Relaxed structures: amorphous Si63Y25Ta12 oxynitride with 29% N

A learned potential made each cell by melting and quenching, and set its density. DFT then relaxed only the atoms.

A cell of the glass (N15O36Si19Ta4Y7), relaxed in r2SCAN:
81
Lattice="10.2553 0 0 0 10.2553 0 0 0 10.2553" pbc="T T T"
O 9.039 3.784 0.303
N 8.425 6.637 0.274
O 7.063 1.886 0.494
N 0.653 6.062 0.504
N 5.659 7.741 0.484
Y 3.501 1.705 0.593
O 1.645 3.353 0.616
Si 7.885 5.006 0.605
N 7.96 9.306 0.574
Si 6.776 0.306 0.719
N 3.056 9.472 0.739
Ta 2.377 5.175 0.987
Ta 10.218 2.388 1.063
N 0.388 8.712 1.943
Si 9.059 9.463 1.922
O 9.165 0.861 2.018
N 1.543 1.164 2.018
Si 0.602 6.969 1.99
Si 1.9 9.672 1.998
O 6.345 0.227 2.307
O 3.633 4.476 2.301
N 7.585 4.761 2.267
O 4.795 2.269 2.378
O 2.155 6.631 2.363
Y 7.008 2.441 2.782
O 9.908 3.442 2.776
Si 9.024 4.81 3.124
O 9.873 6.201 3.079
O 8.276 8.676 3.27
Si 4.179 3.392 3.377
Y 5.876 8.883 3.589
Si 1.869 1.263 3.741
N 2.512 9.845 3.659
N 2.891 2.57 4.231
O 5.336 6.611 4.163
O 5.547 3.895 4.281
O 8.026 1.888 4.583
O 8.474 4.475 4.688
N 0.575 1.233 4.938
O 3.123 4.976 4.933
Si 8.407 8.467 4.942
Si 4.009 6.289 5.142
O 2.963 7.491 5.119
Si 3.062 9.105 5.082
Ta 6.663 5.396 5.211
O 9.896 8.872 5.388
O 7.161 9.387 5.399
O 4.603 9.463 5.354
Ta 9.439 2.728 5.46
Si 2.368 3.631 5.492
O 0.799 3.906 5.528
N 7.912 6.937 5.613
Si 0.503 10.132 5.932
O 2.031 9.578 6.283
O 4.967 5.955 6.427
O 3.017 3.186 6.916
O 7.156 5.065 7.056
O 5.201 1.576 7.324
N 9.014 2.526 7.26
Y 5.929 9.68 7.337
Si 8.006 6.55 7.376
O 0.028 0.133 7.471
Si 3.84 2.232 7.95
O 9.405 6.095 8.08
Si 9.217 1.146 8.224
N 7.105 7.657 8.331
O 7.693 0.601 8.374
N 4.121 8.495 8.535
O 2.844 1.18 8.697
Y 6.745 2.781 8.704
Y 2.004 9.338 8.696
Y 5.105 6.291 8.777
O 4.491 3.059 9.211
O 0.3 8.143 9.157
Si 9.887 6.75 9.559
O 9.994 1.396 9.673
O 6.667 4.739 9.806
O 3.343 5.673 9.826
O 5.393 0.088 10.076
Si 7.269 7.847 10.118
Si 4.496 8.861 10.166

A cell of the glass (N15O37Si20Ta3Y8), relaxed in r2SCAN:
83
Lattice="10.3535 0 0 0 10.3535 0 0 0 10.3535" pbc="T T T"
O 9.692 4.651 0.146
Y 4.652 6.144 0.403
O 2.264 5.053 0.521
O 0.558 2.394 0.648
O 3.28 8.001 0.676
O 7.735 1.009 0.792
O 7.431 8.998 0.824
O 7.223 4.107 1.248
Si 7.621 7.398 1.182
Y 0.533 5.685 1.759
O 2.696 10.285 1.986
O 6.309 6.978 2.051
O 9.015 7.249 2.126
Si 2.697 8.577 2.084
O 4.57 4.704 2.186
Si 0.738 2.622 2.314
N 2.583 2.62 2.347
O 5.663 1.342 2.483
Ta 7.244 0.394 2.588
N 1.137 8.053 2.581
O 10.275 3.898 2.769
O 9 9.732 2.901
Si 3.25 4.125 2.963
Si 9.896 8.426 3.043
Y 6.283 3.38 3.123
Si 2.381 1.079 3.222
O 2.196 5.319 3.291
O 3.682 8.066 3.317
N 0.716 1.335 3.472
O 7.945 1.765 3.627
O 6.372 9.462 4.028
Y 5.504 7.154 4.153
O 4.033 3.648 4.381
O 3.257 0.579 4.482
O 10.008 8.126 4.686
Y 2.042 7.262 4.8
O 6.971 4.181 4.998
Y 9.547 1.691 5.154
O 8.399 6.223 5.286
O 3.837 6.033 5.416
Si 6.409 9.594 5.676
Si 3.648 4.444 5.787
Si 3.496 0.159 6.042
Si 8.087 4.749 6.025
Si 9.514 7.193 5.993
O 6.22 8.02 6.121
O 7.851 10.305 6.085
N 9.538 3.811 6.169
N 2.094 3.876 6.343
N 0.585 6.337 6.337
O 2.88 9.021 6.333
N 5.175 0.148 6.485
Si 0.562 4.69 6.767
O 4.76 4.032 6.894
O 10.113 0.117 6.962
O 2.82 1.331 6.96
N 8.712 8.039 7.286
Si 2.137 2.682 7.639
N 7.482 5.308 7.611
Si 8.591 9.749 7.569
Ta 7.123 7.073 8.129
Si 5.563 0.489 8.172
O 5.722 2.1 8.387
Si 4.892 3.49 8.414
Si 0.411 0.289 8.514
N 0.843 4.402 8.521
N 0.881 1.935 8.613
Y 3.338 8.339 8.58
N 7.028 10.02 8.559
O 3.13 6.113 8.764
N 3.236 3.267 8.935
O 5.371 7.451 8.871
O 8.709 2.969 9.137
O 1.706 9.85 9.106
O 4.332 0.051 9.158
N 9.363 10.045 9.22
Si 2.317 4.825 9.272
O 5.633 4.441 9.499
Si 10.285 3.242 9.572
Ta 7.775 4.508 9.914
N 7.687 6.556 10.05
Si 7.915 10.181 10.053
Y 2.699 1.217 10.265

A cell of the glass (N15O36Si19Ta4Y7), relaxed in r2SCAN:
81
Lattice="10.2553 0 0 0 10.2553 0 0 0 10.2553" pbc="T T T"
O 6.025 1.039 0.422
O 3.237 1.929 0.358
Si 3.623 3.482 0.425
Si 8.544 9.193 0.623
N 9.545 0.311 0.864
Si 9.938 3.31 1.144
O 0.122 4.883 1.079
O 1.469 7.551 1.313
O 6.301 6.316 1.441
N 9.061 7.694 1.361
O 8.28 3.53 1.502
N 7.101 9.132 1.514
Si 5.938 0.071 1.782
O 3.319 4.299 1.783
O 4.438 9.713 1.758
Ta 0.02 6.474 2.244
Si 0.069 0.742 2.403
O 0.273 2.403 2.35
Ta 7.341 7.329 2.483
O 1.405 10.236 2.749
Si 7.842 4.106 3.041
Y 2.826 8.656 2.983
O 6.185 4 3.118
Si 3.019 5.142 3.107
N 8.574 5.703 3.103
O 6.298 0.785 3.213
O 3.568 6.625 3.196
O 1.395 5.153 3.373
O 9.238 0.585 3.621
O 0.407 7.56 3.905
O 6.611 7.876 4.216
N 8.435 3.255 4.347
O 3.699 4.158 4.287
Si 5.259 3.695 4.412
Si 6.072 0.777 4.835
Si 8.905 1.673 4.788
O 5.078 2.111 4.961
Y 0.104 4.437 4.993
N 4.953 9.75 5.303
Si 0.842 7.817 5.461
N 2.326 8.633 5.452
Si 5.933 8.324 5.629
N 0.011 2.201 5.719
N 7.614 0.942 5.761
N 5.844 4.276 5.86
Si 3.352 9.772 6.139
O 1.174 6.36 6.21
O 2.529 0.983 6.277
O 5.076 7.064 6.266
O 8.936 5.316 6.435
N 9.771 8.287 6.557
O 7.003 8.701 6.778
Si 0.959 1.475 6.884
Y 7.727 3.558 6.88
Si 5.374 5.534 6.853
Y 3.932 2.905 7.007
Ta 8.629 9.6 7.329
O 3.865 5.151 7.353
Y 2.968 7.189 7.625
O 3.722 9.32 7.634
O 1.771 2.672 7.743
Ta 9.807 6.408 7.8
N 10.16 0.639 7.967
O 6.47 5.428 8
O 5.042 1.643 8.337
O 0.375 4.728 8.288
O 1.004 7.353 8.859
O 7.363 2.833 8.955
Si 1.226 3.597 9.024
O 8.578 6.372 9.083
O 8.385 9.21 9.189
Si 5.943 2.298 9.577
O 2.579 4.227 9.604
Si 0.309 0.737 9.734
O 3.31 7.917 9.74
Y 3.819 0.01 9.771
N 1.594 9.892 9.888
N 0.282 2.538 9.972
Y 6.994 5.02 10.064
Si 1.746 8.217 10.073
N 5.222 3.683 10.186

A cell of the glass (N15O36Si19Ta4Y7), relaxed in r2SCAN:
81
Lattice="10.2553 0 0 0 10.2553 0 0 0 10.2553" pbc="T T T"
N 4.682 2.014 0.041
Y 2.378 1.183 0.172
Ta 0.273 8.563 0.184
O 9.144 1.577 0.422
Si 6.831 4.26 0.411
N 5.446 5.278 0.421
N 5.541 7.994 0.512
O 1.879 7.704 0.625
O 8.25 4.991 0.783
O 3.703 9.968 1.021
Si 2.432 6.257 1.079
O 8.951 8.436 1.255
O 2.239 2.878 1.403
Si 5.121 9.422 1.399
Si 5.443 1.944 1.476
Si 5.239 6.568 1.549
O 6.26 0.463 1.578
O 6.58 3.169 1.721
O 0.82 9.89 1.718
Y 8.616 0.273 2.217
N 1.365 5.49 2.211
N 3.653 6.591 2.244
Si 1.514 3.766 2.463
Y 8.606 6.524 2.451
O 10.208 3.227 2.646
O 4.663 2.211 2.949
N 6.316 6.404 2.883
O 5.244 8.921 2.936
Si 1.197 9.887 3.309
O 2.444 0.656 3.4
Si 6.227 7.934 3.756
O 10.039 0.254 3.882
Si 3.326 1.911 3.935
Si 9.238 3.396 3.915
Y 6.358 3.954 3.877
O 8.432 4.787 3.863
Ta 2.407 6.58 3.87
N 2.362 3.373 3.967
N 7.858 8.372 3.966
O 8.099 2.251 4.069
N 1.496 8.346 4.126
O 1.146 5.516 4.926
O 3.712 6.116 5.153
O 5.41 7.984 5.187
O 10.207 3.222 5.258
Si 1.465 3.966 5.295
O 3.91 1.498 5.354
Si 8.11 8.488 5.659
O 5.999 4.822 5.787
Y 9.473 1.09 5.943
Si 1.075 8.635 5.921
O 1.14 0.027 6.09
Ta 5.296 6.416 6.282
N 9.724 8.037 6.282
O 7.341 7.158 6.435
N 7.646 9.978 6.372
O 2.123 3.679 6.692
O 2.412 8.232 6.713
Y 3.428 10.251 6.786
O 9.183 5.061 7.629
Si 6.782 0.031 7.79
O 5.806 1.367 7.789
Ta 8.917 6.833 7.78
O 9.324 1.83 8.026
Si 2.602 3.114 8.141
O 2.827 1.481 8.179
N 4.976 6.524 8.249
O 5.646 9.103 8.17
N 4.208 3.777 8.39
Si 5.478 2.599 8.917
O 7.473 7.271 8.993
Si 5.915 7.738 9.097
O 7.79 10.244 9.085
O 1.357 3.302 9.151
N 6.948 3.403 9.249
O 10.132 7.148 9.179
Si 9.233 0.761 9.263
Y 9.401 3.668 9.315
Si 4.39 5.23 9.278
N 0.363 10.038 9.31
O 2.943 5.601 9.949

A cell of the glass (N15O36Si19Ta4Y7), relaxed in r2SCAN:
81
Lattice="10.2553 0 0 0 10.2553 0 0 0 10.2553" pbc="T T T"
Si 6.317 1.46 0.076
Si 8.519 9.539 0.205
O 9.563 5.501 0.312
Si 2.971 8.136 0.343
Si 1.272 0.451 0.585
O 7.742 0.758 0.641
O 2.168 6.799 0.765
O 2.37 9.567 1.033
N 4.534 8.117 1.077
O 5.26 1.475 1.255
Y 2.198 4.759 1.452
Si 6.361 5.386 1.622
O 8.501 8.694 1.573
Si 9.196 5.133 1.835
O 0.887 1.316 1.883
O 7.689 4.42 1.954
Y 9.185 2.004 2.187
O 0.003 3.993 2.257
N 4.711 5.307 2.376
Si 4.849 7.101 2.424
N 6.601 6.92 2.459
Y 4.37 10.254 2.47
O 9.212 6.447 2.747
Si 8.14 7.693 2.851
O 2.978 3.53 3.229
O 3.76 7.484 3.632
O 6.101 9.975 3.63
Si 4.372 4.252 3.702
O 8.404 1.103 4.044
O 5.588 3.19 3.991
O 3.135 0.511 4.209
N 8.355 8.509 4.303
Si 7.516 9.954 4.365
O 1.55 5.994 4.549
O 1.576 8.594 4.585
Si 2.559 7.291 4.764
Si 2.034 10.043 5.148
O 0.942 0.976 5.238
Y 2.535 2.569 5.245
O 0.372 3.66 5.334
N 4.06 4.582 5.403
O 7.164 4.662 5.604
Si 0.567 5.244 5.686
O 9.377 6.076 5.821
Ta 5.74 3.339 5.96
Y 9.35 1.823 6.058
O 7.372 10.071 6.063
N 4.725 1.641 6.213
N 3.2 7.23 6.333
Si 7.98 5.573 6.628
O 2.603 9.797 6.665
Y 8.91 8.387 6.777
N 7.149 2.297 7.046
Ta 5.909 0.585 7.15
N 1.326 5.337 7.213
Ta 3.338 5.352 7.16
O 7.254 6.918 7.161
O 10.006 0.039 7.373
Si 3.414 8.58 7.394
O 5.017 8.98 7.441
O 2.72 3.191 7.507
O 5.233 4.23 7.751
N 8.535 4.641 7.955
Si 7.984 3.033 8.408
O 9.903 7.122 8.363
N 9.462 2.288 8.552
O 4.046 6.26 8.574
Si 0.095 0.894 8.738
Ta 10.21 5.389 8.745
O 5.728 0.651 9.05
O 2.952 8.517 8.98
Si 2.453 2.926 9.076
Y 5.96 7.442 9.107
O 7.731 8.874 9.222
N 1.715 1.383 9.411
Si 5.422 4.079 9.412
N 6.763 2.973 9.665
O 1.481 4.133 9.699
O 3.9 3.428 9.869
N 10.092 10.102 10.099
N 6 5.452 10.229
